Relaxed structures from a DFT study of the Ir adatom on fcc Ir(331)

They can include metastable forms and reference structures, such as a clean host or a free molecule. Learned potentials proposed many of the starting structures, and made any amorphous part.

The clean face (Ir11), relaxed in r2SCAN with the first 5 atoms held:
11
Lattice="2.7188 0 0 1.3594 5.9255 0 0 0 24" pbc="T T F"
Ir 1.359 4.054 6.5
Ir 2.719 1.871 7.382
Ir 2.719 5.614 8.264
Ir 1.359 3.431 9.146
Ir 2.719 1.248 10.028
Ir 2.719 5.005 10.9
Ir 1.359 2.856 11.747
Ir 2.719 0.659 12.623
Ir 2.719 4.344 13.606
Ir 1.359 2.18 14.362
Ir 2.719 0.075 15.153

A slab (Ir77), relaxed in r2SCAN with the first 35 atoms held:
77
Lattice="9.5158 5.9255 0 -9.5158 5.9255 0 0 0 24" pbc="T T F"
Ir -4.078 4.054 6.5
Ir -1.359 4.054 6.5
Ir 1.359 4.054 6.5
Ir 4.078 4.054 6.5
Ir -2.719 9.98 6.5
Ir 0 9.98 6.5
Ir 2.719 9.98 6.5
Ir -2.719 1.871 7.382
Ir 0 1.871 7.382
Ir 2.719 1.871 7.382
Ir -4.078 7.797 7.382
Ir -1.359 7.797 7.382
Ir 1.359 7.797 7.382
Ir 4.078 7.797 7.382
Ir -8.156 5.614 8.264
Ir -5.438 5.614 8.264
Ir -2.719 5.614 8.264
Ir 0 5.614 8.264
Ir 2.719 5.614 8.264
Ir 5.438 5.614 8.264
Ir 8.156 5.614 8.264
Ir -4.078 3.431 9.146
Ir -1.359 3.431 9.146
Ir 1.359 3.431 9.146
Ir 4.078 3.431 9.146
Ir -2.719 9.356 9.146
Ir 0 9.356 9.146
Ir 2.719 9.356 9.146
Ir 0 1.248 10.028
Ir -6.797 7.173 10.028
Ir -4.078 7.173 10.028
Ir -1.359 7.173 10.028
Ir 1.359 7.173 10.028
Ir 4.078 7.173 10.028
Ir 6.797 7.173 10.028
Ir -5.438 5.004 10.901
Ir -2.719 5.004 10.901
Ir 0 5.004 10.901
Ir 2.719 5.004 10.901
Ir 5.438 5.004 10.901
Ir -1.359 10.929 10.901
Ir 1.359 10.929 10.901
Ir -4.078 2.855 11.748
Ir -1.359 2.855 11.748
Ir 1.359 2.855 11.748
Ir 4.078 2.855 11.748
Ir -2.719 8.781 11.748
Ir 0 8.781 11.748
Ir 2.719 8.781 11.748
Ir 0 0.659 12.623
Ir -6.797 6.584 12.623
Ir -4.078 6.584 12.623
Ir -1.359 6.584 12.623
Ir 1.359 6.584 12.623
Ir 4.078 6.584 12.623
Ir 6.797 6.584 12.623
Ir -5.438 4.344 13.607
Ir -2.719 4.344 13.607
Ir 0 4.344 13.607
Ir 2.719 4.344 13.607
Ir 5.438 4.344 13.607
Ir -1.359 10.269 13.607
Ir 1.359 10.269 13.607
Ir -1.359 2.183 14.361
Ir 1.359 2.183 14.361
Ir -5.438 8.108 14.361
Ir -2.719 8.108 14.361
Ir 0 8.108 14.361
Ir 2.719 8.108 14.361
Ir 5.438 8.108 14.361
Ir 0 0.076 15.153
Ir -6.797 6.001 15.153
Ir -4.078 6.001 15.153
Ir -1.359 6.001 15.153
Ir 1.359 6.001 15.153
Ir 4.078 6.001 15.153
Ir 6.797 6.001 15.153

A slab (Ir78), relaxed in r2SCAN with the first 35 atoms held:
78
Lattice="9.5158 5.9255 0 -9.5158 5.9255 0 0 0 24" pbc="T T F"
Ir -4.078 4.054 6.5
Ir -1.359 4.054 6.5
Ir 1.359 4.054 6.5
Ir 4.078 4.054 6.5
Ir -2.719 9.98 6.5
Ir 0 9.98 6.5
Ir 2.719 9.98 6.5
Ir -2.719 1.871 7.382
Ir 0 1.871 7.382
Ir 2.719 1.871 7.382
Ir -4.078 7.797 7.382
Ir -1.359 7.797 7.382
Ir 1.359 7.797 7.382
Ir 4.078 7.797 7.382
Ir -8.156 5.614 8.264
Ir -5.438 5.614 8.264
Ir -2.719 5.614 8.264
Ir 0 5.614 8.264
Ir 2.719 5.614 8.264
Ir 5.438 5.614 8.264
Ir 8.156 5.614 8.264
Ir -4.078 3.431 9.146
Ir -1.359 3.431 9.146
Ir 1.359 3.431 9.146
Ir 4.078 3.431 9.146
Ir -2.719 9.356 9.146
Ir 0 9.356 9.146
Ir 2.719 9.356 9.146
Ir 0 1.248 10.028
Ir -6.797 7.173 10.028
Ir -4.078 7.173 10.028
Ir -1.359 7.173 10.028
Ir 1.359 7.173 10.028
Ir 4.078 7.173 10.028
Ir 6.797 7.173 10.028
Ir -5.437 5.005 10.912
Ir -2.715 4.996 10.891
Ir -0.004 5.004 10.897
Ir 2.719 5.007 10.906
Ir 5.442 5.004 10.897
Ir -1.363 10.921 10.89
Ir 1.359 10.931 10.912
Ir 1.357 2.849 11.747
Ir 4.081 2.849 11.747
Ir -1.36 2.853 11.748
Ir -2.718 8.779 11.747
Ir -4.078 2.848 11.761
Ir 0 8.774 11.761
Ir 2.719 8.783 11.756
Ir 0.011 0.665 12.629
Ir -6.797 6.592 12.638
Ir -4.089 6.591 12.629
Ir -1.363 6.584 12.625
Ir 1.356 6.593 12.613
Ir 4.082 6.592 12.613
Ir 6.801 6.584 12.625
Ir 2.719 4.37 13.508
Ir -5.437 4.336 13.631
Ir -0.036 4.348 13.577
Ir 5.474 4.348 13.578
Ir -2.723 4.357 13.6
Ir -1.354 10.283 13.6
Ir 1.359 10.261 13.632
Ir -1.365 2.183 14.361
Ir 1.35 2.211 14.432
Ir -5.428 8.136 14.43
Ir -2.712 8.108 14.361
Ir 0.013 8.087 14.374
Ir 2.719 8.081 14.372
Ir 5.425 8.087 14.374
Ir -0.001 0.082 15.155
Ir 1.352 5.92 15.191
Ir 4.087 5.92 15.191
Ir -6.796 5.997 15.178
Ir -4.077 6.007 15.155
Ir -1.354 5.995 15.155
Ir 6.792 5.995 15.155
Ir 2.713 3.873 15.989

A slab (Ir78), relaxed in r2SCAN with the first 35 atoms held:
78
Lattice="9.5158 5.9255 0 -9.5158 5.9255 0 0 0 24" pbc="T T F"
Ir -4.078 4.054 6.5
Ir -1.359 4.054 6.5
Ir 1.359 4.054 6.5
Ir 4.078 4.054 6.5
Ir -2.719 9.98 6.5
Ir 0 9.98 6.5
Ir 2.719 9.98 6.5
Ir -2.719 1.871 7.382
Ir 0 1.871 7.382
Ir 2.719 1.871 7.382
Ir -4.078 7.797 7.382
Ir -1.359 7.797 7.382
Ir 1.359 7.797 7.382
Ir 4.078 7.797 7.382
Ir -8.156 5.614 8.264
Ir -5.438 5.614 8.264
Ir -2.719 5.614 8.264
Ir 0 5.614 8.264
Ir 2.719 5.614 8.264
Ir 5.438 5.614 8.264
Ir 8.156 5.614 8.264
Ir -4.078 3.431 9.146
Ir -1.359 3.431 9.146
Ir 1.359 3.431 9.146
Ir 4.078 3.431 9.146
Ir -2.719 9.356 9.146
Ir 0 9.356 9.146
Ir 2.719 9.356 9.146
Ir 0 1.248 10.028
Ir -6.797 7.173 10.028
Ir -4.078 7.173 10.028
Ir -1.359 7.173 10.028
Ir 1.359 7.173 10.028
Ir 4.078 7.173 10.028
Ir 6.797 7.173 10.028
Ir -5.432 5.003 10.908
Ir -2.709 4.997 10.89
Ir 0.002 5.002 10.9
Ir 2.719 4.997 10.896
Ir 5.436 5.002 10.9
Ir -1.369 10.923 10.89
Ir 1.353 10.929 10.908
Ir -4.073 2.848 11.742
Ir -1.356 2.857 11.75
Ir -2.722 8.783 11.75
Ir -0.006 8.773 11.742
Ir 2.719 8.779 11.747
Ir 1.365 2.845 11.771
Ir 4.072 2.846 11.771
Ir 0.003 0.665 12.63
Ir -6.797 6.562 12.614
Ir -4.081 6.591 12.63
Ir -1.359 6.585 12.623
Ir 1.36 6.588 12.618
Ir 4.078 6.588 12.618
Ir 6.796 6.585 12.623
Ir -5.444 4.351 13.626
Ir -2.733 4.351 13.592
Ir -0.003 4.354 13.601
Ir 2.719 4.375 13.577
Ir 5.44 4.354 13.601
Ir -1.346 10.276 13.592
Ir 1.366 10.276 13.625
Ir -1.367 2.182 14.362
Ir 1.302 2.221 14.405
Ir -5.381 8.146 14.405
Ir -2.712 8.108 14.362
Ir -0.002 8.11 14.363
Ir 2.719 8.108 14.364
Ir 5.439 8.11 14.363
Ir -1.352 5.999 15.149
Ir 6.789 5.999 15.149
Ir -0.029 0.057 15.164
Ir -6.797 5.977 15.177
Ir -4.05 5.983 15.164
Ir 1.359 6.005 15.16
Ir 4.079 6.005 15.16
Ir 2.718 2.227 16.429

A slab (Ir78), relaxed in r2SCAN with the first 35 atoms held:
78
Lattice="9.5158 5.9255 0 -9.5158 5.9255 0 0 0 24" pbc="T T F"
Ir -4.078 4.054 6.5
Ir -1.359 4.054 6.5
Ir 1.359 4.054 6.5
Ir 4.078 4.054 6.5
Ir -2.719 9.98 6.5
Ir 0 9.98 6.5
Ir 2.719 9.98 6.5
Ir -2.719 1.871 7.382
Ir 0 1.871 7.382
Ir 2.719 1.871 7.382
Ir -4.078 7.797 7.382
Ir -1.359 7.797 7.382
Ir 1.359 7.797 7.382
Ir 4.078 7.797 7.382
Ir -8.156 5.614 8.264
Ir -5.438 5.614 8.264
Ir -2.719 5.614 8.264
Ir 0 5.614 8.264
Ir 2.719 5.614 8.264
Ir 5.438 5.614 8.264
Ir 8.156 5.614 8.264
Ir -4.078 3.431 9.146
Ir -1.359 3.431 9.146
Ir 1.359 3.431 9.146
Ir 4.078 3.431 9.146
Ir -2.719 9.356 9.146
Ir 0 9.356 9.146
Ir 2.719 9.356 9.146
Ir 0 1.248 10.028
Ir -6.797 7.173 10.028
Ir -4.078 7.173 10.028
Ir -1.359 7.173 10.028
Ir 1.359 7.173 10.028
Ir 4.078 7.173 10.028
Ir 6.797 7.173 10.028
Ir -5.438 5.007 10.906
Ir -2.714 5.004 10.897
Ir -0.003 4.995 10.89
Ir 2.718 5.005 10.912
Ir 5.438 5.005 10.912
Ir -1.356 10.921 10.891
Ir 1.355 10.93 10.897
Ir -4.075 2.85 11.747
Ir -1.359 2.853 11.748
Ir 0 8.779 11.747
Ir 2.716 8.775 11.747
Ir 1.359 2.849 11.76
Ir 4.078 2.858 11.756
Ir -2.718 8.774 11.761
Ir -0.004 0.659 12.625
Ir -6.8 6.593 12.613
Ir -4.074 6.592 12.613
Ir -1.355 6.584 12.625
Ir 1.371 6.591 12.629
Ir 4.079 6.592 12.638
Ir 6.786 6.591 12.629
Ir -5.437 4.37 13.508
Ir -2.682 4.347 13.578
Ir 2.719 4.335 13.631
Ir 5.438 4.336 13.631
Ir 0.005 4.357 13.6
Ir -1.364 10.283 13.6
Ir 1.324 10.273 13.578
Ir -1.353 2.183 14.361
Ir 1.372 2.162 14.374
Ir -5.437 8.081 14.372
Ir -2.732 8.087 14.374
Ir -0.007 8.109 14.361
Ir 2.71 8.135 14.43
Ir 5.446 8.136 14.431
Ir 0.006 0.07 15.155
Ir -6.806 5.921 15.191
Ir -4.069 5.92 15.192
Ir -1.364 5.995 15.155
Ir 1.358 6.007 15.156
Ir 4.078 5.996 15.178
Ir 6.799 6.007 15.155
Ir -5.44 3.874 15.989

A slab (Ir78), relaxed in r2SCAN with the first 35 atoms held:
78
Lattice="9.5158 5.9255 0 -9.5158 5.9255 0 0 0 24" pbc="T T F"
Ir -4.078 4.054 6.5
Ir -1.359 4.054 6.5
Ir 1.359 4.054 6.5
Ir 4.078 4.054 6.5
Ir -2.719 9.98 6.5
Ir 0 9.98 6.5
Ir 2.719 9.98 6.5
Ir -2.719 1.871 7.382
Ir 0 1.871 7.382
Ir 2.719 1.871 7.382
Ir -4.078 7.797 7.382
Ir -1.359 7.797 7.382
Ir 1.359 7.797 7.382
Ir 4.078 7.797 7.382
Ir -8.156 5.614 8.264
Ir -5.438 5.614 8.264
Ir -2.719 5.614 8.264
Ir 0 5.614 8.264
Ir 2.719 5.614 8.264
Ir 5.438 5.614 8.264
Ir 8.156 5.614 8.264
Ir -4.078 3.431 9.146
Ir -1.359 3.431 9.146
Ir 1.359 3.431 9.146
Ir 4.078 3.431 9.146
Ir -2.719 9.356 9.146
Ir 0 9.356 9.146
Ir 2.719 9.356 9.146
Ir 0 1.248 10.028
Ir -6.797 7.173 10.028
Ir -4.078 7.173 10.028
Ir -1.359 7.173 10.028
Ir 1.359 7.173 10.028
Ir 4.078 7.173 10.028
Ir 6.797 7.173 10.028
Ir -5.436 5.002 10.91
Ir -2.718 5.002 10.899
Ir 0.004 4.997 10.9
Ir 2.715 4.997 10.9
Ir 5.437 5.002 10.899
Ir -1.361 10.928 10.91
Ir 1.359 10.934 10.898
Ir -4.069 2.845 11.738
Ir -2.728 8.771 11.738
Ir -1.353 2.85 11.753
Ir 1.359 2.831 11.79
Ir 4.072 2.85 11.753
Ir -0.003 8.781 11.752
Ir 2.722 8.781 11.752
Ir -0.001 0.642 12.637
Ir -6.796 6.567 12.637
Ir -4.077 6.584 12.614
Ir -1.357 6.58 12.619
Ir 1.359 6.581 12.622
Ir 4.075 6.58 12.619
Ir 6.796 6.584 12.614
Ir -5.452 4.342 13.618
Ir -2.718 4.345 13.592
Ir -0.002 4.339 13.609
Ir 2.72 4.339 13.609
Ir 5.437 4.345 13.591
Ir -1.345 10.268 13.618
Ir 1.359 10.283 13.589
Ir -1.398 2.208 14.355
Ir -5.399 8.133 14.355
Ir -2.704 8.112 14.359
Ir -0.003 8.103 14.36
Ir 2.721 8.103 14.36
Ir 5.423 8.112 14.359
Ir 1.359 2.2 14.456
Ir -4.06 6 15.142
Ir 6.779 6 15.142
Ir -0.128 0.104 15.218
Ir -6.669 6.029 15.218
Ir -1.359 5.999 15.151
Ir 1.359 6.002 15.156
Ir 4.077 5.999 15.151
Ir 1.359 1.135 16.821

The clean face (Ir15), relaxed in r2SCAN with the first 9 atoms held:
15
Lattice="2.7188 0 0 1.3594 5.9255 0 0 0 27" pbc="T T F"
Ir 1.359 0.936 6.5
Ir 1.359 4.678 7.382
Ir 2.719 2.495 8.264
Ir 1.359 0.312 9.146
Ir 1.359 4.054 10.028
Ir 2.719 1.871 10.911
Ir 2.719 5.614 11.793
Ir 1.359 3.431 12.675
Ir 2.719 1.248 13.557
Ir 2.719 5.003 14.446
Ir 1.359 2.841 15.297
Ir 2.719 0.632 16.163
Ir 2.719 4.322 17.162
Ir 1.359 2.155 17.905
Ir 2.719 0.058 18.7

A slab (Ir180), relaxed in r2SCAN with the first 108 atoms held:
180
Lattice="8.1564 11.851 0 -8.1564 11.851 0 0 0 27" pbc="T T F"
Ir -2.719 6.861 6.5
Ir 0 6.861 6.5
Ir 2.719 6.861 6.5
Ir -6.797 12.787 6.5
Ir -4.078 12.787 6.5
Ir -1.359 12.787 6.5
Ir 1.359 12.787 6.5
Ir 4.078 12.787 6.5
Ir 6.797 12.787 6.5
Ir -2.719 18.712 6.5
Ir 0 18.712 6.5
Ir 2.719 18.712 6.5
Ir -1.359 4.678 7.382
Ir 1.359 4.678 7.382
Ir -5.438 10.604 7.382
Ir -2.719 10.604 7.382
Ir 0 10.604 7.382
Ir 2.719 10.604 7.382
Ir 5.438 10.603 7.382
Ir -4.078 16.529 7.382
Ir -1.359 16.529 7.382
Ir 1.359 16.529 7.382
Ir 4.078 16.529 7.382
Ir 0 22.454 7.382
Ir 0 2.495 8.264
Ir -4.078 8.421 8.264
Ir -1.359 8.421 8.264
Ir 1.359 8.421 8.264
Ir 4.078 8.421 8.264
Ir -5.438 14.346 8.264
Ir -2.719 14.346 8.264
Ir 0 14.346 8.264
Ir 2.719 14.346 8.264
Ir 5.438 14.346 8.264
Ir -1.359 20.271 8.264
Ir 1.359 20.271 8.264
Ir -2.719 6.237 9.146
Ir 0 6.237 9.146
Ir 2.719 6.237 9.146
Ir -6.797 12.163 9.146
Ir -4.078 12.163 9.146
Ir -1.359 12.163 9.146
Ir 1.359 12.163 9.146
Ir 4.078 12.163 9.146
Ir 6.797 12.163 9.146
Ir -2.719 18.088 9.146
Ir 0 18.088 9.146
Ir 2.719 18.088 9.146
Ir -1.359 4.054 10.028
Ir 1.359 4.054 10.028
Ir -5.438 9.98 10.028
Ir -2.719 9.98 10.028
Ir 0 9.98 10.028
Ir 2.719 9.98 10.028
Ir 5.438 9.98 10.028
Ir -4.078 15.905 10.028
Ir -1.359 15.905 10.028
Ir 1.359 15.905 10.028
Ir 4.078 15.905 10.028
Ir 0 21.831 10.028
Ir 0 1.871 10.911
Ir -4.078 7.797 10.911
Ir -1.359 7.797 10.911
Ir 1.359 7.797 10.911
Ir 4.078 7.797 10.911
Ir -5.438 13.722 10.911
Ir -2.719 13.722 10.911
Ir 0 13.722 10.911
Ir 2.719 13.722 10.911
Ir 5.438 13.722 10.911
Ir -1.359 19.648 10.911
Ir 1.359 19.648 10.911
Ir -2.719 5.614 11.793
Ir 0 5.614 11.793
Ir 2.719 5.614 11.793
Ir -6.797 11.539 11.793
Ir -4.078 11.539 11.793
Ir -1.359 11.539 11.793
Ir 1.359 11.539 11.793
Ir 4.078 11.539 11.793
Ir 6.797 11.539 11.793
Ir -2.719 17.465 11.793
Ir 0 17.465 11.793
Ir 2.719 17.465 11.793
Ir -1.359 3.431 12.675
Ir 1.359 3.431 12.675
Ir -5.438 9.356 12.675
Ir -2.719 9.356 12.675
Ir 0 9.356 12.675
Ir 2.719 9.356 12.675
Ir 5.438 9.356 12.675
Ir -4.078 15.282 12.675
Ir -1.359 15.282 12.675
Ir 1.359 15.282 12.675
Ir 4.078 15.282 12.675
Ir 0 21.207 12.675
Ir 0 1.248 13.557
Ir -4.078 7.173 13.557
Ir -1.359 7.173 13.557
Ir 1.359 7.173 13.557
Ir 4.078 7.173 13.557
Ir -5.438 13.098 13.557
Ir -2.719 13.098 13.557
Ir 0 13.098 13.557
Ir 2.719 13.098 13.557
Ir 5.438 13.098 13.557
Ir -1.359 19.024 13.557
Ir 1.359 19.024 13.557
Ir -2.719 5.003 14.446
Ir 0 5.003 14.446
Ir 2.719 5.003 14.446
Ir -6.797 10.928 14.446
Ir -4.078 10.928 14.446
Ir -1.359 10.928 14.446
Ir 1.359 10.928 14.446
Ir 4.078 10.928 14.446
Ir 6.797 10.928 14.446
Ir -2.719 16.854 14.446
Ir 0 16.854 14.446
Ir 2.719 16.854 14.446
Ir -1.359 2.842 15.298
Ir 1.359 2.842 15.298
Ir -5.438 8.767 15.298
Ir -2.719 8.767 15.298
Ir 0 8.767 15.298
Ir 2.719 8.767 15.298
Ir 5.438 8.767 15.298
Ir -4.078 14.693 15.298
Ir -1.359 14.693 15.298
Ir 1.359 14.693 15.298
Ir 4.078 14.693 15.298
Ir 0 20.618 15.298
Ir 0 0.633 16.165
Ir -4.078 6.558 16.165
Ir -1.359 6.558 16.165
Ir 1.359 6.558 16.165
Ir 4.078 6.558 16.165
Ir -5.438 12.484 16.165
Ir -2.719 12.484 16.165
Ir 0 12.484 16.165
Ir 2.719 12.484 16.165
Ir 5.438 12.484 16.165
Ir -1.359 18.409 16.165
Ir 1.359 18.409 16.165
Ir -2.719 4.322 17.163
Ir 0 4.322 17.163
Ir 2.719 4.322 17.163
Ir -6.797 10.248 17.163
Ir -4.078 10.248 17.163
Ir -1.359 10.248 17.163
Ir 1.359 10.248 17.163
Ir 4.078 10.248 17.163
Ir 6.797 10.248 17.163
Ir -2.719 16.173 17.163
Ir 0 16.173 17.163
Ir 2.719 16.173 17.163
Ir -1.359 2.157 17.905
Ir 1.359 2.157 17.905
Ir -5.438 8.082 17.905
Ir -2.719 8.082 17.905
Ir 0 8.082 17.905
Ir 2.719 8.082 17.905
Ir 5.438 8.082 17.905
Ir -4.078 14.008 17.905
Ir -1.359 14.008 17.905
Ir 1.359 14.008 17.905
Ir 4.078 14.008 17.905
Ir 0 19.934 17.905
Ir 0 0.06 18.701
Ir -4.078 5.985 18.701
Ir -1.359 5.985 18.701
Ir 1.359 5.985 18.701
Ir 4.078 5.985 18.701
Ir -5.438 11.911 18.701
Ir -2.719 11.911 18.701
Ir 0 11.911 18.701
Ir 2.719 11.911 18.701
Ir 5.438 11.911 18.701
Ir -1.359 17.837 18.701
Ir 1.359 17.837 18.701

A slab (Ir181), relaxed in r2SCAN with the first 108 atoms held:
181
Lattice="8.1564 11.851 0 -8.1564 11.851 0 0 0 27" pbc="T T F"
Ir -2.719 6.861 6.5
Ir 0 6.861 6.5
Ir 2.719 6.861 6.5
Ir -6.797 12.787 6.5
Ir -4.078 12.787 6.5
Ir -1.359 12.787 6.5
Ir 1.359 12.787 6.5
Ir 4.078 12.787 6.5
Ir 6.797 12.787 6.5
Ir -2.719 18.712 6.5
Ir 0 18.712 6.5
Ir 2.719 18.712 6.5
Ir -1.359 4.678 7.382
Ir 1.359 4.678 7.382
Ir -5.438 10.604 7.382
Ir -2.719 10.604 7.382
Ir 0 10.604 7.382
Ir 2.719 10.604 7.382
Ir 5.438 10.603 7.382
Ir -4.078 16.529 7.382
Ir -1.359 16.529 7.382
Ir 1.359 16.529 7.382
Ir 4.078 16.529 7.382
Ir 0 22.454 7.382
Ir 0 2.495 8.264
Ir -4.078 8.421 8.264
Ir -1.359 8.421 8.264
Ir 1.359 8.421 8.264
Ir 4.078 8.421 8.264
Ir -5.438 14.346 8.264
Ir -2.719 14.346 8.264
Ir 0 14.346 8.264
Ir 2.719 14.346 8.264
Ir 5.438 14.346 8.264
Ir -1.359 20.271 8.264
Ir 1.359 20.271 8.264
Ir -2.719 6.237 9.146
Ir 0 6.237 9.146
Ir 2.719 6.237 9.146
Ir -6.797 12.163 9.146
Ir -4.078 12.163 9.146
Ir -1.359 12.163 9.146
Ir 1.359 12.163 9.146
Ir 4.078 12.163 9.146
Ir 6.797 12.163 9.146
Ir -2.719 18.088 9.146
Ir 0 18.088 9.146
Ir 2.719 18.088 9.146
Ir -1.359 4.054 10.028
Ir 1.359 4.054 10.028
Ir -5.438 9.98 10.028
Ir -2.719 9.98 10.028
Ir 0 9.98 10.028
Ir 2.719 9.98 10.028
Ir 5.438 9.98 10.028
Ir -4.078 15.905 10.028
Ir -1.359 15.905 10.028
Ir 1.359 15.905 10.028
Ir 4.078 15.905 10.028
Ir 0 21.831 10.028
Ir 0 1.871 10.911
Ir -4.078 7.797 10.911
Ir -1.359 7.797 10.911
Ir 1.359 7.797 10.911
Ir 4.078 7.797 10.911
Ir -5.438 13.722 10.911
Ir -2.719 13.722 10.911
Ir 0 13.722 10.911
Ir 2.719 13.722 10.911
Ir 5.438 13.722 10.911
Ir -1.359 19.648 10.911
Ir 1.359 19.648 10.911
Ir -2.719 5.614 11.793
Ir 0 5.614 11.793
Ir 2.719 5.614 11.793
Ir -6.797 11.539 11.793
Ir -4.078 11.539 11.793
Ir -1.359 11.539 11.793
Ir 1.359 11.539 11.793
Ir 4.078 11.539 11.793
Ir 6.797 11.539 11.793
Ir -2.719 17.465 11.793
Ir 0 17.465 11.793
Ir 2.719 17.465 11.793
Ir -1.359 3.431 12.675
Ir 1.359 3.431 12.675
Ir -5.438 9.356 12.675
Ir -2.719 9.356 12.675
Ir 0 9.356 12.675
Ir 2.719 9.356 12.675
Ir 5.438 9.356 12.675
Ir -4.078 15.282 12.675
Ir -1.359 15.282 12.675
Ir 1.359 15.282 12.675
Ir 4.078 15.282 12.675
Ir 0 21.207 12.675
Ir 0 1.248 13.557
Ir -4.078 7.173 13.557
Ir -1.359 7.173 13.557
Ir 1.359 7.173 13.557
Ir 4.078 7.173 13.557
Ir -5.438 13.098 13.557
Ir -2.719 13.098 13.557
Ir 0 13.098 13.557
Ir 2.719 13.098 13.557
Ir 5.438 13.098 13.557
Ir -1.359 19.024 13.557
Ir 1.359 19.024 13.557
Ir -2.721 5.003 14.445
Ir -0.005 5.001 14.445
Ir -1.353 10.921 14.438
Ir 1.36 10.925 14.449
Ir 4.078 10.925 14.449
Ir 6.79 10.921 14.438
Ir -2.713 16.852 14.445
Ir 0.002 16.854 14.445
Ir 2.719 16.856 14.447
Ir 2.719 5.007 14.451
Ir -6.797 10.934 14.454
Ir -4.078 10.934 14.454
Ir -1.362 2.837 15.295
Ir 1.355 2.831 15.297
Ir -5.438 8.773 15.301
Ir -2.718 8.774 15.303
Ir 0.001 8.762 15.312
Ir 2.719 8.766 15.305
Ir 5.437 8.762 15.312
Ir -4.073 14.683 15.297
Ir -1.357 14.688 15.295
Ir 1.362 14.691 15.297
Ir 4.076 14.691 15.298
Ir -0.001 20.625 15.303
Ir 0.005 0.64 16.171
Ir -4.079 6.563 16.163
Ir -1.361 6.563 16.166
Ir 1.352 6.569 16.155
Ir 4.086 6.568 16.155
Ir -5.438 12.498 16.18
Ir -2.723 12.491 16.171
Ir 0.001 12.48 16.166
Ir 2.719 12.476 16.166
Ir 5.437 12.48 16.166
Ir -1.357 18.414 16.166
Ir 1.36 18.414 16.163
Ir -0.036 4.33 17.128
Ir 2.719 4.348 17.054
Ir -2.682 16.181 17.128
Ir -2.725 4.32 17.16
Ir 1.36 10.231 17.181
Ir 4.079 10.231 17.181
Ir -6.794 10.256 17.174
Ir -4.08 10.256 17.174
Ir -1.368 10.266 17.158
Ir 6.806 10.266 17.158
Ir 0.007 16.171 17.16
Ir 2.719 16.174 17.164
Ir -1.359 2.161 17.903
Ir -5.437 8.086 17.906
Ir -2.713 8.085 17.908
Ir 0.012 8.059 17.916
Ir 2.719 8.05 17.916
Ir 5.426 8.059 17.916
Ir -1.358 14.011 17.903
Ir 1.362 14.004 17.907
Ir 4.076 14.004 17.907
Ir -0.005 19.936 17.908
Ir 1.352 2.192 17.977
Ir -4.07 14.043 17.975
Ir 0.006 0.071 18.708
Ir 1.356 5.904 18.739
Ir -4.076 5.986 18.699
Ir -1.36 5.98 18.699
Ir -5.437 11.913 18.726
Ir -2.724 11.922 18.708
Ir 0.001 11.908 18.701
Ir 2.719 11.908 18.702
Ir 5.438 11.908 18.701
Ir -4.074 17.755 18.739
Ir -1.358 17.831 18.699
Ir 1.358 17.837 18.699
Ir -5.442 15.709 19.533
